Relaxed structures: Zn0.9375Mg0.0625Se/In0.125Al0.875P on GaAs(110)

Each layer is strained to the substrate's lattice, and an alloy is one quasirandom cell.

A superlattice of the two layers (Al28In4Mg2P32Se32Zn30), relaxed in r2SCAN:
128
Lattice="7.9917 0 0 0 11.302 0 0 0 31.4333" pbc="T T T"
Zn 4.017 0.017 0.895
Zn 7.964 0.011 0.923
Zn 4.003 5.752 0.891
Zn 7.975 5.751 0.884
Se 5.988 4.218 0.975
Se 1.995 9.846 0.987
Se 5.989 9.806 0.991
Se 1.994 4.313 1.106
Se 0.004 1.36 2.982
Se 3.988 1.356 2.969
Zn 1.998 2.774 3.011
Zn 5.99 2.768 2.984
Se 3.996 7.007 3.018
Se 7.983 7.007 3.014
Zn 1.994 8.414 3.012
Zn 5.988 8.41 3.014
Se 5.995 9.904 4.936
Se 2 4.152 5.019
Se 5.995 4.171 4.995
Zn 0.015 5.572 4.998
Zn 3.984 5.571 4.998
Se 1.999 9.839 5.008
Zn 0.019 11.28 4.992
Zn 3.98 11.282 4.99
Se 0.008 1.358 7.014
Se 4.004 1.354 7.023
Zn 2.009 2.767 7.03
Zn 6.001 2.775 7.015
Se 0.055 6.953 7.017
Se 3.955 6.953 7.013
Zn 2.006 8.415 7.013
Mg 6 8.433 6.995
Se 2.01 4.167 9.038
Se 6.002 4.179 9.029
Zn 0.021 5.584 9.042
Zn 3.995 5.586 9.037
Se 2.008 9.826 9.026
Zn 0.024 11.26 9.024
Zn 3.992 11.263 9.043
Se 6.004 9.879 9.068
Se 0.021 1.368 11.012
Zn 2.017 2.764 11.032
Zn 6.008 2.769 11.038
Se 0.011 7.009 11.045
Se 4.011 7.019 11.032
Zn 2.01 8.43 11.047
Zn 6.011 8.438 11.033
Se 4.005 1.359 11.053
Se 2.012 4.157 13.025
Se 5.995 4.178 13.039
Zn 0.022 5.563 13.024
Zn 3.989 5.564 12.995
Se 6.005 9.881 12.997
Zn 0.025 11.271 13.008
Se 2.002 9.819 13.067
Zn 3.985 11.259 13.061
Se 0.002 1.475 14.943
Se 3.941 6.92 15.049
Se 3.998 1.384 15.086
Se 0.07 6.956 15.069
Mg 5.982 8.446 15.083
Zn 2.012 2.908 15.154
Zn 5.985 2.916 15.168
Zn 2.029 8.501 15.163
P 1.997 4.275 17.042
P 2.104 9.867 17.044
P 5.993 4.292 17.061
Al 0.01 5.603 17.107
Al 3.984 5.595 17.105
P 5.878 9.907 17.074
In 0 11.267 17.108
Al 3.991 11.298 17.116
P 3.999 7.121 18.939
P 7.98 7.148 18.927
P 3.985 1.493 18.973
Al 2.005 2.89 18.957
Al 5.976 2.887 18.98
Al 2.01 8.493 18.965
Al 5.972 8.502 18.95
P 7.99 1.574 19.055
P 1.998 4.419 20.765
Al 7.97 5.724 20.85
Al 4.01 0.003 20.857
Al 7.967 0.014 20.857
P 5.977 4.33 20.882
Al 4.004 5.713 20.852
P 1.991 9.948 20.874
P 5.991 9.916 20.868
P 7.883 1.471 22.706
P 4.094 1.388 22.789
In 2.01 2.87 22.767
Al 5.973 2.884 22.783
P 3.99 7.106 22.777
P 7.986 7.13 22.786
Al 2.008 8.49 22.776
Al 5.973 8.484 22.78
Al 4.006 0.012 24.726
P 5.988 4.306 24.715
Al 4.003 5.707 24.722
Al 7.973 5.711 24.716
P 5.886 9.842 24.726
P 2.095 9.866 24.715
P 1.992 4.389 24.799
In 7.973 11.3 24.752
P 3.989 1.486 26.62
P 4 7.113 26.646
P 7.978 7.145 26.621
Al 2.011 8.488 26.648
Al 5.972 8.477 26.646
P 0 1.572 26.748
Al 2.008 2.905 26.65
Al 5.976 2.892 26.65
Al 4.007 0.019 28.518
P 1.998 4.408 28.487
Al 7.973 5.717 28.532
P 5.99 9.942 28.524
P 1.992 9.966 28.541
Al 7.97 0.025 28.559
P 5.984 4.322 28.568
Al 4.005 5.711 28.56
P 4.098 1.379 30.447
In 1.988 2.766 30.406
Al 5.989 2.801 30.407
P 3.992 7.145 30.448
P 7.986 7.138 30.435
Al 1.992 8.461 30.395
Al 5.99 8.454 30.387
P 7.876 1.377 30.486
